Relaxed structures from a DFT study of B on C's site at the C core of the basal 30° Shockley partial in SiC (P63mc)

They can include metastable forms and reference structures, such as a clean host or a free molecule. Learned potentials proposed many of the starting structures, and made any amorphous part.

The defect in the dipole's cell (BC447Si448, net moment 1 μB), relaxed in r2SCAN:
896
Lattice="19.1785 -20.1684 -0.681 18.2296 20.1684 0.7312 0 0 12.3107" pbc="T T T"
Si 11.89 0.325 0.041
Si 20.816 -2.199 0.131
C 15.395 -0.326 0.082
C 17.27 -17.957 0.193
Si 20.835 -17.333 0.197
C 20.895 -5.353 0.241
Si 19.103 -4.728 0.227
C 19.05 -2.833 0.156
C 24.431 -2.8 0.184
Si 15.486 -2.216 0.189
Si 26.207 -2.137 0.196
C 15.553 -15.435 0.286
C 20.888 -15.443 0.25
Si 19.113 -14.809 0.26
C 19.141 -12.914 0.291
C 24.501 -12.926 0.315
Si 15.585 -12.288 0.325
Si 20.925 -12.289 0.292
C 15.592 -10.404 0.325
C 20.932 -10.398 0.303
Si 17.368 -9.771 0.302
Si 22.713 -9.762 0.324
C 17.36 -7.879 0.283
C 22.705 -7.861 0.317
Si 15.58 -7.26 0.297
Si 20.917 -7.244 0.283
C 15.559 -5.374 0.269
Si 13.777 -4.753 0.308
Si 24.472 -4.696 0.278
C 13.735 -2.858 0.269
C 13.806 -12.905 0.364
C 10.256 -10.394 0.427
C 26.287 -10.402 0.385
Si 12.036 -9.777 0.375
C 12.032 -7.895 0.355
Si 10.251 -7.291 0.417
Si 26.284 -7.211 0.392
C 10.243 -5.419 0.422
C 26.279 -5.299 0.359
Si 10.194 -2.355 0.353
Si 28.07 -9.767 0.452
C 28.066 -7.855 0.478
Si 8.464 -4.811 0.502
Si 29.894 -4.698 0.544
C 31.672 -5.35 0.597
C 8.447 -2.949 0.552
C 29.939 -2.801 0.604
C 3.218 -2.846 0.668
Si 4.997 -2.227 0.652
Si 31.753 -2.191 0.69
Si 8.622 0.265 0.672
C 5.08 -0.33 0.751
C 31.88 -0.297 0.837
Si 3.326 0.311 0.778
Si 35.421 0.321 0.839
Si 30.142 0.344 0.91
C 3.427 2.201 0.876
Si 7.044 2.794 0.944
C 8.851 2.124 1.006
C 30.202 2.242 1.026
Si 33.74 2.845 0.962
C 7.09 4.688 0.999
Si 5.302 5.34 0.966
Si 7.112 7.862 1.042
Si 28.48 2.97 1.142
Si 10.7 5.301 1.125
Si 32.017 5.374 1.07
C 10.69 7.215 1.126
C 28.491 4.826 1.163
Si 26.71 5.419 1.241
C 26.708 7.295 1.232
Si 12.473 7.856 1.207
Si 28.488 7.902 1.172
C 12.464 9.756 1.217
Si 24.925 10.395 1.228
C 24.926 12.275 1.224
Si 12.472 12.924 1.249
C 24.998 2.251 1.315
C 12.501 4.699 1.264
C 23.182 4.752 1.322
Si 16.078 5.352 1.328
Si 21.404 5.372 1.342
C 16.053 7.248 1.284
C 21.383 7.263 1.31
Si 17.828 7.877 1.305
Si 23.153 7.894 1.285
C 17.818 9.766 1.293
C 23.148 9.774 1.266
Si 14.248 10.392 1.262
Si 19.596 10.398 1.293
C 14.252 12.292 1.283
C 19.602 12.292 1.301
Si 17.827 12.915 1.309
Si 23.157 12.905 1.271
C 17.851 14.805 1.34
C 23.171 14.788 1.302
Si 16.08 15.439 1.34
Si 21.408 15.429 1.338
Si 25.073 0.352 1.436
C 14.344 2.195 1.422
C 19.707 2.216 1.427
Si 12.533 2.806 1.357
Si 17.919 2.838 1.425
Si 23.223 2.864 1.371
C 17.866 4.727 1.358
C 16.131 17.334 1.401
Si 17.921 17.963 1.418
C 23.342 -0.298 1.525
Si 19.807 0.32 1.533
C 18.002 19.859 1.497
C 18.059 -0.321 1.572
Si 14.453 0.302 1.597
C 19.931 -17.959 1.722
Si 18.167 -17.329 1.74
C 16.391 -2.845 1.727
C 21.729 -2.822 1.693
Si 18.148 -2.209 1.683
Si 23.5 -2.182 1.688
C 12.665 -0.343 1.691
C 18.216 -15.44 1.794
Si 16.446 -14.805 1.824
Si 21.792 -14.814 1.799
C 21.819 -12.916 1.829
Si 18.251 -12.29 1.835
C 18.259 -10.401 1.839
Si 20.038 -9.767 1.838
C 14.693 -7.881 1.845
C 20.029 -7.871 1.824
Si 18.246 -7.252 1.815
C 18.223 -5.364 1.778
C 23.58 -5.334 1.819
Si 16.439 -4.738 1.789
Si 21.781 -4.718 1.774
C 27.206 -2.721 1.816
Si 12.815 -2.229 1.796
C 16.471 -12.913 1.855
Si 12.924 -12.276 1.914
Si 23.606 -12.293 1.852
C 12.927 -10.399 1.906
C 23.609 -10.396 1.869
Si 14.702 -9.772 1.866
Si 25.393 -9.759 1.914
C 25.387 -7.847 1.92
Si 12.912 -7.267 1.882
Si 23.596 -7.23 1.861
C 12.891 -5.381 1.864
Si 11.11 -4.765 1.945
Si 27.19 -4.654 1.904
Si 9.363 -9.779 1.975
C 9.36 -7.904 1.962
Si 7.585 -7.287 2.027
Si 28.965 -7.223 2.035
C 11.057 -2.843 1.952
C 7.589 -5.417 2.054
C 28.975 -5.317 2.052
Si 5.832 -4.758 2.11
Si 7.647 -2.276 2.127
Si 29.051 -2.159 2.144
Si 32.58 -4.722 2.16
C 5.863 -2.863 2.171
C 32.631 -2.825 2.228
Si 2.346 -2.21 2.218
C 7.797 -0.376 2.226
Si 34.431 -2.201 2.267
C 2.42 -0.314 2.295
Si 0.666 0.318 2.317
Si 6.005 0.287 2.293
Si 27.635 0.549 2.347
C 34.521 -0.306 2.366
Si 32.762 0.329 2.403
Si 4.341 2.821 2.433
C 29.274 -0.293 2.455
C 6.124 2.174 2.45
C 32.845 2.219 2.496
C 4.394 4.714 2.49
Si 9.786 2.736 2.632
Si 31.092 2.861 2.566
C 9.793 4.651 2.63
C 31.125 4.749 2.615
Si 8.002 5.312 2.563
C 8.008 7.223 2.587
C 27.62 2.368 2.705
Si 29.37 5.417 2.694
C 29.377 7.294 2.703
Si 9.793 7.852 2.655
C 9.786 9.757 2.681
Si 11.569 10.395 2.747
Si 25.852 2.917 2.825
C 25.827 4.79 2.798
Si 13.398 5.338 2.803
Si 24.054 5.395 2.845
C 13.377 7.237 2.763
C 24.043 7.28 2.821
Si 15.156 7.869 2.812
Si 20.493 7.883 2.846
Si 25.817 7.9 2.777
C 15.144 9.762 2.807
C 20.485 9.77 2.83
C 25.814 9.774 2.759
Si 16.925 10.395 2.83
Si 22.261 10.4 2.81
C 11.569 12.302 2.773
C 16.931 12.292 2.843
C 22.266 12.288 2.812
Si 15.152 12.916 2.831
Si 20.494 12.913 2.84
C 11.609 2.143 2.895
C 22.357 2.229 2.929
Si 15.242 2.827 2.949
C 15.193 4.717 2.868
C 20.528 4.736 2.893
Si 18.746 5.361 2.889
C 18.721 7.256 2.85
C 15.177 14.808 2.863
C 20.515 14.8 2.872
Si 18.747 15.435 2.889
C 18.793 17.33 2.947
C 26.054 -0.248 2.99
Si 22.446 0.335 3.045
C 17.04 2.207 2.974
Si 20.577 2.847 2.951
C 15.405 -0.333 3.127
C 20.7 -0.312 3.091
Si 17.151 0.311 3.086
C 19.049 -2.834 3.236
Si 20.813 -2.199 3.211
C 17.27 -17.957 3.27
Si 20.835 -17.332 3.273
C 20.888 -15.442 3.328
Si 19.113 -14.809 3.338
C 15.561 -5.375 3.343
C 20.894 -5.354 3.32
Si 19.103 -4.728 3.306
C 13.737 -2.865 3.323
C 24.447 -2.787 3.261
Si 15.488 -2.222 3.252
Si 26.235 -2.118 3.28
Si 11.791 0.258 3.287
C 15.553 -15.435 3.363
C 13.806 -12.905 3.441
C 19.141 -12.913 3.369
C 24.499 -12.923 3.393
Si 15.585 -12.288 3.401
Si 20.925 -12.289 3.369
C 15.592 -10.404 3.399
C 20.931 -10.398 3.38
Si 17.368 -9.772 3.379
Si 22.713 -9.763 3.402
C 12.032 -7.895 3.432
C 17.361 -7.879 3.359
C 22.704 -7.862 3.395
Si 15.581 -7.261 3.374
Si 20.917 -7.244 3.361
C 26.282 -5.299 3.435
Si 13.78 -4.757 3.38
Si 24.478 -4.69 3.355
C 10.256 -10.392 3.505
C 26.287 -10.402 3.463
Si 12.036 -9.776 3.451
Si 28.07 -9.766 3.529
Si 10.25 -7.292 3.486
Si 26.284 -7.211 3.469
C 10.243 -5.422 3.492
C 28.066 -7.854 3.555
Si 8.472 -4.799 3.587
Si 29.893 -4.699 3.627
Si 10.224 -2.321 3.595
C 31.671 -5.349 3.676
C 8.468 -2.923 3.651
C 3.214 -2.846 3.742
C 29.935 -2.803 3.694
Si 4.991 -2.225 3.726
Si 31.748 -2.187 3.775
C 5.072 -0.329 3.803
Si 3.322 0.312 3.84
C 31.86 -0.293 3.934
Si 8.589 0.263 3.858
Si 35.422 0.321 3.916
Si 30.102 0.352 4.006
C 3.426 2.202 3.951
Si 7.036 2.804 4.029
Si 33.74 2.846 4.039
Si 5.3 5.344 4.045
C 8.812 2.139 4.092
C 30.205 2.24 4.11
C 7.082 4.696 4.078
Si 32.018 5.374 4.147
Si 7.111 7.862 4.12
C 10.215 -0.509 4.155
Si 28.474 2.926 4.229
C 28.486 4.801 4.245
Si 10.702 5.301 4.2
C 10.691 7.215 4.202
C 12.505 4.692 4.331
Si 26.712 5.413 4.319
C 26.709 7.292 4.31
Si 12.474 7.857 4.285
Si 28.487 7.904 4.251
C 12.464 9.757 4.295
C 23.148 9.773 4.344
Si 14.248 10.392 4.34
Si 24.925 10.395 4.306
C 24.925 12.274 4.303
Si 12.471 12.924 4.327
Si 23.156 12.905 4.348
C 24.998 2.261 4.389
Si 12.54 2.799 4.425
Si 23.224 2.865 4.446
C 17.866 4.726 4.436
C 23.182 4.752 4.399
Si 16.078 5.35 4.406
Si 21.405 5.372 4.419
C 16.053 7.247 4.362
C 21.383 7.264 4.387
Si 17.828 7.877 4.382
Si 23.153 7.894 4.362
C 17.817 9.766 4.371
Si 19.596 10.398 4.371
C 14.252 12.293 4.361
C 19.602 12.292 4.379
Si 17.827 12.915 4.387
C 17.851 14.805 4.419
C 23.169 14.788 4.378
Si 16.08 15.438 4.417
Si 21.406 15.429 4.415
Si 25.113 0.369 4.497
C 14.359 2.193 4.492
C 19.705 2.215 4.506
Si 17.917 2.836 4.504
C 16.132 17.334 4.478
Si 17.921 17.963 4.496
C 23.363 -0.289 4.586
Si 19.798 0.32 4.612
C 18.002 19.859 4.575
C 12.846 -0.366 4.741
C 18.044 -0.32 4.651
Si 14.537 0.298 4.657
C 19.932 -17.96 4.799
Si 18.167 -17.329 4.818
C 16.382 -2.843 4.805
C 21.733 -2.82 4.768
Si 18.142 -2.209 4.76
Si 23.505 -2.174 4.76
C 18.216 -15.44 4.872
Si 16.446 -14.805 4.902
Si 21.789 -14.811 4.877
C 16.47 -12.912 4.932
C 21.817 -12.913 4.907
Si 18.251 -12.289 4.912
Si 23.606 -12.293 4.93
C 18.259 -10.402 4.917
C 23.609 -10.396 4.948
Si 14.707 -9.778 4.944
Si 20.037 -9.768 4.916
C 14.705 -7.894 4.923
C 20.028 -7.872 4.902
Si 18.245 -7.252 4.893
Si 23.597 -7.23 4.937
C 12.926 -5.42 4.941
C 18.221 -5.364 4.856
C 23.582 -5.335 4.893
Si 16.435 -4.737 4.868
Si 21.783 -4.716 4.85
C 27.197 -2.731 4.897
Si 12.871 -2.262 4.874
Si 12.924 -12.275 4.991
C 12.928 -10.398 4.983
Si 25.393 -9.759 4.992
C 9.362 -7.896 5.04
C 25.387 -7.847 4.998
Si 12.929 -7.287 4.959
Si 11.152 -4.841 5.016
Si 27.187 -4.657 4.982
C 11.165 -3.011 5.015
Si 9.364 -9.775 5.053
Si 7.586 -7.283 5.103
Si 28.964 -7.224 5.113
C 7.586 -5.41 5.128
C 28.972 -5.321 5.13
Si 5.826 -4.76 5.186
Si 32.582 -4.723 5.237
C 5.839 -2.872 5.247
Si 7.598 -2.255 5.204
Si 29.022 -2.148 5.223
C 32.636 -2.827 5.304
Si 2.349 -2.21 5.297
Si 34.433 -2.201 5.344
C 7.61 -0.36 5.303
C 2.432 -0.314 5.374
C 34.528 -0.306 5.442
Si 0.671 0.318 5.396
Si 5.924 0.302 5.376
C 29.162 -0.263 5.516
Si 32.774 0.331 5.472
C 6.1 2.188 5.529
Si 4.332 2.832 5.513
C 32.849 2.22 5.574
Si 31.097 2.863 5.641
C 4.388 4.721 5.567
Si 8.004 5.311 5.639
Si 9.802 2.74 5.692
C 9.798 4.654 5.705
C 31.127 4.751 5.691
C 8.008 7.223 5.664
Si 9.793 7.851 5.732
C 27.591 2.372 5.778
Si 29.372 5.419 5.764
C 13.375 7.233 5.84
C 29.378 7.295 5.778
C 9.787 9.757 5.758
C 25.815 9.775 5.837
Si 11.569 10.395 5.824
C 10.244 -0.517 5.902
Si 25.837 2.927 5.899
C 15.191 4.715 5.947
C 25.822 4.796 5.877
Si 13.396 5.33 5.88
Si 24.051 5.399 5.922
C 18.722 7.255 5.928
C 24.041 7.282 5.899
Si 15.154 7.867 5.889
Si 20.494 7.884 5.924
Si 25.817 7.901 5.854
C 15.143 9.761 5.885
C 20.485 9.77 5.908
Si 16.925 10.395 5.907
Si 22.261 10.4 5.888
C 11.568 12.302 5.851
C 16.931 12.291 5.921
C 22.266 12.289 5.891
Si 15.152 12.916 5.909
Si 20.494 12.914 5.918
C 15.178 14.808 5.941
C 20.515 14.801 5.95
C 25.947 -0.285 6.046
C 11.64 2.156 5.954
C 22.361 2.229 6.006
Si 15.238 2.825 6.028
Si 20.58 2.847 6.028
C 20.529 4.735 5.97
Si 18.747 5.361 5.967
Si 18.748 15.436 5.967
C 18.795 17.331 6.025
Si 22.458 0.335 6.113
Si 27.59 0.553 6.142
C 17.038 2.207 6.055
C 15.4 -0.33 6.234
C 20.708 -0.311 6.164
Si 11.872 0.264 6.194
Si 17.148 0.312 6.181
C 17.27 -17.957 6.348
C 19.051 -2.834 6.311
C 24.431 -2.8 6.34
Si 15.492 -2.219 6.342
Si 20.816 -2.199 6.286
Si 20.834 -17.332 6.353
C 15.552 -15.435 6.441
C 20.887 -15.442 6.406
Si 19.113 -14.808 6.416
C 19.141 -12.913 6.446
Si 20.925 -12.289 6.447
C 17.361 -7.879 6.439
Si 20.917 -7.244 6.439
C 15.562 -5.376 6.424
C 20.895 -5.353 6.396
Si 19.103 -4.728 6.383
Si 24.472 -4.696 6.433
C 13.743 -2.864 6.422
Si 26.207 -2.137 6.352
C 13.806 -12.905 6.52
C 24.502 -12.926 6.47
Si 15.585 -12.289 6.48
C 15.592 -10.404 6.48
C 20.932 -10.398 6.458
C 26.287 -10.403 6.54
Si 12.036 -9.776 6.531
Si 17.368 -9.772 6.457
Si 22.713 -9.762 6.479
C 12.032 -7.895 6.51
C 22.705 -7.861 6.473
Si 15.582 -7.261 6.453
Si 26.284 -7.211 6.548
C 26.279 -5.299 6.514
Si 13.781 -4.757 6.463
Si 10.25 -2.324 6.489
C 10.257 -10.393 6.583
Si 28.07 -9.767 6.607
C 28.066 -7.855 6.633
Si 10.251 -7.29 6.571
C 10.247 -5.42 6.574
Si 8.478 -4.788 6.653
Si 29.894 -4.698 6.699
C 8.484 -2.909 6.693
C 31.672 -5.349 6.753
C 3.216 -2.846 6.823
C 29.939 -2.801 6.759
Si 4.993 -2.223 6.809
Si 31.753 -2.191 6.846
Si 8.664 0.245 6.753
C 5.064 -0.328 6.906
Si 3.32 0.313 6.935
C 31.88 -0.297 6.993
Si 35.421 0.321 6.995
C 3.424 2.203 7.032
Si 30.142 0.344 7.066
C 8.849 2.113 7.149
Si 7.052 2.787 7.098
Si 33.739 2.845 7.117
Si 5.304 5.338 7.122
C 30.202 2.242 7.181
C 7.091 4.685 7.154
Si 32.017 5.374 7.225
Si 7.112 7.861 7.197
Si 28.48 2.97 7.297
C 28.491 4.826 7.319
Si 10.7 5.3 7.279
C 10.691 7.214 7.281
Si 28.488 7.902 7.328
C 12.501 4.689 7.412
Si 26.71 5.418 7.396
C 16.053 7.248 7.439
C 26.708 7.295 7.387
Si 12.473 7.856 7.362
Si 23.153 7.895 7.44
C 12.464 9.756 7.372
C 17.817 9.766 7.448
C 23.148 9.774 7.422
Si 14.248 10.392 7.418
Si 19.596 10.398 7.448
Si 24.925 10.396 7.384
C 14.252 12.292 7.438
C 24.926 12.277 7.38
Si 12.472 12.924 7.404
Si 23.157 12.905 7.426
C 24.998 2.251 7.471
Si 12.53 2.791 7.506
Si 23.223 2.864 7.527
C 17.867 4.727 7.513
C 23.182 4.752 7.477
Si 16.079 5.352 7.482
Si 21.404 5.372 7.498
C 21.384 7.264 7.465
Si 17.828 7.877 7.46
C 19.602 12.292 7.456
Si 17.826 12.915 7.465
C 17.851 14.805 7.496
C 23.171 14.789 7.458
Si 16.08 15.439 7.495
Si 21.407 15.429 7.494
Si 25.073 0.352 7.592
C 14.345 2.192 7.574
C 19.708 2.216 7.582
Si 17.92 2.838 7.58
C 16.131 17.334 7.557
Si 17.92 17.964 7.575
C 18.061 -0.321 7.726
C 23.342 -0.298 7.681
Si 14.46 0.298 7.745
Si 19.808 0.32 7.688
C 18.002 19.859 7.654
C 21.728 -2.822 7.849
Si 18.149 -2.21 7.838
Si 23.5 -2.182 7.843
C 12.679 -0.351 7.827
C 19.932 -17.959 7.878
Si 18.167 -17.329 7.896
C 18.216 -15.44 7.95
C 18.224 -5.364 7.934
Si 16.439 -4.739 7.945
Si 21.78 -4.718 7.929
C 16.392 -2.846 7.883
Si 16.446 -14.806 7.98
Si 21.792 -14.814 7.954
C 16.471 -12.913 8.01
C 21.819 -12.916 7.984
Si 18.251 -12.29 7.99
Si 23.606 -12.293 8.007
C 18.259 -10.402 7.995
C 23.609 -10.396 8.025
Si 14.702 -9.772 8.022
Si 20.038 -9.767 7.994
C 14.695 -7.882 8.001
C 20.029 -7.872 7.979
Si 12.914 -7.268 8.037
Si 18.246 -7.252 7.971
Si 23.596 -7.23 8.016
C 12.896 -5.384 8.019
C 23.58 -5.334 7.974
C 27.206 -2.721 7.971
Si 12.829 -2.236 7.953
Si 12.924 -12.276 8.069
C 12.927 -10.399 8.061
Si 9.364 -9.777 8.13
Si 25.393 -9.759 8.07
C 9.361 -7.902 8.117
C 25.387 -7.847 8.076
Si 11.116 -4.765 8.092
Si 27.19 -4.654 8.059
C 11.074 -2.851 8.089
Si 7.588 -7.28 8.178
Si 28.965 -7.223 8.19
C 7.595 -5.404 8.201
C 28.975 -5.317 8.207
Si 5.836 -4.753 8.262
Si 32.58 -4.722 8.316
C 5.871 -2.86 8.32
Si 7.658 -2.26 8.273
Si 29.051 -2.159 8.3
C 7.799 -0.367 8.343
C 32.631 -2.825 8.384
Si 2.346 -2.21 8.374
Si 34.43 -2.201 8.423
Si 6.018 0.288 8.43
C 2.422 -0.314 8.455
C 34.521 -0.306 8.522
Si 0.668 0.319 8.475
Si 27.635 0.549 8.503
C 29.274 -0.293 8.61
Si 32.762 0.329 8.558
C 6.124 2.175 8.603
Si 4.344 2.821 8.587
C 4.394 4.714 8.645
C 32.845 2.219 8.652
Si 31.092 2.861 8.722
Si 8.003 5.31 8.716
C 8.008 7.222 8.742
Si 9.789 2.729 8.776
C 9.794 4.648 8.782
C 31.125 4.749 8.77
Si 29.37 5.417 8.85
Si 9.793 7.851 8.809
C 9.787 9.757 8.836
C 27.62 2.368 8.861
C 13.376 7.236 8.915
C 29.377 7.294 8.859
Si 25.817 7.901 8.933
C 25.815 9.774 8.914
Si 11.569 10.394 8.902
C 11.568 12.302 8.928
C 11.618 2.146 9.046
Si 25.852 2.917 8.98
C 15.193 4.717 9.021
C 20.527 4.736 9.048
C 25.827 4.79 8.953
Si 13.398 5.336 8.953
Si 18.746 5.361 9.045
Si 24.054 5.395 9
C 18.721 7.255 9.006
C 24.043 7.28 8.976
Si 15.155 7.869 8.966
Si 20.493 7.883 9.002
C 15.144 9.761 8.963
C 20.485 9.769 8.986
Si 16.925 10.395 8.985
Si 22.261 10.4 8.966
C 16.931 12.292 8.999
C 22.266 12.288 8.968
Si 15.152 12.916 8.987
Si 20.494 12.914 8.996
C 15.177 14.808 9.019
C 20.515 14.801 9.027
Si 18.748 15.435 9.045
C 26.054 -0.248 9.145
C 17.041 2.207 9.128
C 22.357 2.229 9.085
Si 15.243 2.827 9.101
Si 20.577 2.847 9.107
C 18.794 17.33 9.103
C 20.699 -0.311 9.246
Si 17.153 0.311 9.24
Si 22.446 0.335 9.201
C 15.409 -0.332 9.279
C 17.27 -17.957 9.425
Si 20.837 -17.334 9.428
C 19.049 -2.833 9.392
C 24.447 -2.787 9.416
Si 15.489 -2.22 9.41
Si 20.813 -2.199 9.367
Si 26.235 -2.118 9.435
Si 11.802 0.258 9.408
C 15.553 -15.435 9.518
C 20.889 -15.443 9.483
Si 19.114 -14.809 9.493
C 19.141 -12.914 9.524
C 24.5 -12.924 9.548
Si 20.925 -12.29 9.525
C 20.931 -10.398 9.536
Si 17.368 -9.772 9.534
C 17.361 -7.879 9.515
Si 15.581 -7.26 9.53
Si 20.917 -7.244 9.517
C 15.561 -5.375 9.499
C 20.894 -5.353 9.476
Si 13.78 -4.756 9.537
Si 19.102 -4.728 9.462
Si 24.478 -4.69 9.51
C 13.739 -2.863 9.484
C 13.807 -12.905 9.597
Si 15.585 -12.289 9.556
C 15.592 -10.404 9.555
C 26.287 -10.403 9.618
Si 12.036 -9.776 9.607
Si 22.713 -9.763 9.557
C 12.032 -7.894 9.588
C 22.704 -7.862 9.551
Si 10.252 -7.29 9.64
Si 26.284 -7.211 9.624
C 10.246 -5.419 9.644
C 26.282 -5.299 9.59
C 10.256 -10.392 9.66
Si 28.07 -9.767 9.684
C 28.066 -7.854 9.71
Si 8.475 -4.794 9.74
Si 10.233 -2.318 9.72
C 31.671 -5.35 9.831
Si 29.893 -4.699 9.782
C 8.474 -2.92 9.8
C 29.935 -2.803 9.849
C 3.22 -2.845 9.895
Si 5 -2.224 9.877
Si 31.748 -2.187 9.93
C 5.094 -0.328 9.957
Si 3.334 0.311 9.997
Si 8.614 0.257 9.963
C 31.86 -0.293 10.089
Si 35.423 0.321 10.072
C 3.43 2.201 10.107
C 10.24 -0.513 10.155
Si 30.102 0.352 10.161
C 8.82 2.135 10.241
Si 7.043 2.801 10.179
Si 33.74 2.846 10.194
C 7.084 4.694 10.233
Si 5.301 5.343 10.199
C 30.205 2.24 10.265
Si 32.019 5.374 10.302
Si 7.111 7.861 10.275
Si 28.474 2.927 10.384
C 28.486 4.802 10.4
Si 10.701 5.3 10.354
C 10.69 7.214 10.357
Si 12.473 7.855 10.439
Si 28.487 7.905 10.406
C 12.464 9.756 10.45
C 24.998 2.261 10.545
C 12.507 4.7 10.482
Si 26.712 5.413 10.474
C 16.052 7.247 10.517
C 21.383 7.264 10.542
C 26.709 7.293 10.465
Si 17.828 7.876 10.538
Si 23.153 7.895 10.517
C 17.817 9.766 10.526
C 23.148 9.774 10.499
Si 14.248 10.391 10.495
Si 19.596 10.398 10.526
Si 24.925 10.396 10.46
C 14.252 12.292 10.516
C 19.602 12.292 10.534
C 24.927 12.277 10.454
Si 12.471 12.924 10.482
Si 17.827 12.915 10.543
Si 23.157 12.906 10.501
C 23.172 14.79 10.53
C 14.364 2.198 10.646
Si 12.548 2.811 10.573
Si 23.224 2.865 10.601
C 17.865 4.726 10.591
C 23.182 4.753 10.554
Si 16.077 5.35 10.56
Si 21.404 5.372 10.575
C 17.852 14.805 10.574
Si 16.08 15.438 10.573
Si 21.409 15.43 10.569
C 16.132 17.334 10.634
C 23.363 -0.289 10.741
Si 25.112 0.369 10.652
C 19.705 2.215 10.661
Si 17.916 2.836 10.659
Si 17.921 17.963 10.652
C 18.003 19.859 10.732
C 18.042 -0.319 10.808
Si 14.542 0.304 10.809
Si 19.797 0.32 10.768
C 21.733 -2.82 10.924
Si 18.141 -2.208 10.917
Si 23.505 -2.174 10.916
C 12.851 -0.352 10.883
C 19.935 -17.961 10.955
Si 18.168 -17.33 10.973
C 18.216 -15.44 11.027
Si 21.79 -14.812 11.032
Si 18.244 -7.252 11.049
C 18.22 -5.363 11.012
C 23.582 -5.335 11.048
Si 16.434 -4.736 11.024
Si 21.783 -4.716 11.006
C 16.38 -2.841 10.963
Si 12.862 -2.248 11.032
Si 16.446 -14.806 11.058
C 16.471 -12.913 11.088
C 21.818 -12.914 11.062
Si 12.924 -12.275 11.146
Si 18.251 -12.29 11.068
Si 23.606 -12.293 11.085
C 12.928 -10.398 11.139
C 18.259 -10.402 11.073
C 23.61 -10.396 11.103
Si 14.707 -9.777 11.099
Si 20.037 -9.768 11.071
Si 25.393 -9.759 11.147
C 14.704 -7.894 11.078
C 20.028 -7.871 11.057
Si 12.929 -7.287 11.115
Si 23.597 -7.23 11.092
C 12.925 -5.42 11.098
Si 27.187 -4.657 11.137
C 27.197 -2.731 11.052
Si 9.365 -9.774 11.208
C 9.363 -7.895 11.195
C 25.387 -7.847 11.153
Si 11.151 -4.84 11.172
C 11.159 -3.008 11.164
Si 7.585 -7.286 11.255
Si 28.964 -7.224 11.268
C 7.585 -5.416 11.278
C 28.972 -5.321 11.285
Si 5.827 -4.761 11.34
Si 32.582 -4.723 11.393
C 5.843 -2.871 11.399
Si 7.609 -2.267 11.359
Si 29.022 -2.148 11.378
C 32.636 -2.827 11.459
Si 2.353 -2.21 11.451
Si 34.433 -2.201 11.499
C 7.654 -0.367 11.455
C 2.439 -0.314 11.528
Si 5.945 0.305 11.534
C 34.527 -0.306 11.597
Si 0.675 0.317 11.551
Si 32.774 0.331 11.627
C 29.162 -0.263 11.671
C 6.108 2.187 11.684
C 32.849 2.22 11.729
Si 4.335 2.83 11.667
C 4.39 4.719 11.723
Si 9.807 2.738 11.845
Si 31.097 2.863 11.796
C 31.127 4.751 11.847
Si 8.004 5.312 11.793
C 8.008 7.223 11.82
B 10.236 -0.527 11.866
C 27.591 2.372 11.934
C 9.796 4.653 11.861
Si 29.372 5.419 11.919
C 29.378 7.295 11.933
Si 9.793 7.851 11.887
C 9.787 9.757 11.913
C 25.822 4.796 12.033
Si 13.395 5.333 12.036
C 13.375 7.234 11.995
Si 15.154 7.868 12.044
Si 25.817 7.902 12.009
C 15.143 9.761 12.04
C 25.815 9.776 11.991
Si 11.569 10.394 11.979
Si 22.262 10.401 12.043
C 11.568 12.302 12.006
C 22.267 12.29 12.045
C 11.659 2.203 12.111
Si 25.837 2.927 12.055
C 15.19 4.717 12.103
C 20.528 4.735 12.125
Si 18.746 5.361 12.122
Si 24.051 5.399 12.078
C 18.721 7.255 12.083
C 24.041 7.283 12.054
Si 20.494 7.884 12.079
C 20.485 9.77 12.063
Si 16.925 10.395 12.063
C 16.931 12.291 12.076
Si 15.152 12.916 12.065
Si 20.495 12.914 12.073
C 15.178 14.807 12.096
C 20.517 14.802 12.104
Si 18.749 15.436 12.122
C 25.947 -0.285 12.201
C 17.037 2.208 12.211
C 22.36 2.229 12.162
Si 15.238 2.827 12.184
Si 20.579 2.847 12.184
C 18.797 17.331 12.18
C 20.707 -0.311 12.319
Si 17.145 0.313 12.339
Si 22.457 0.335 12.268
Si 27.589 0.553 12.297
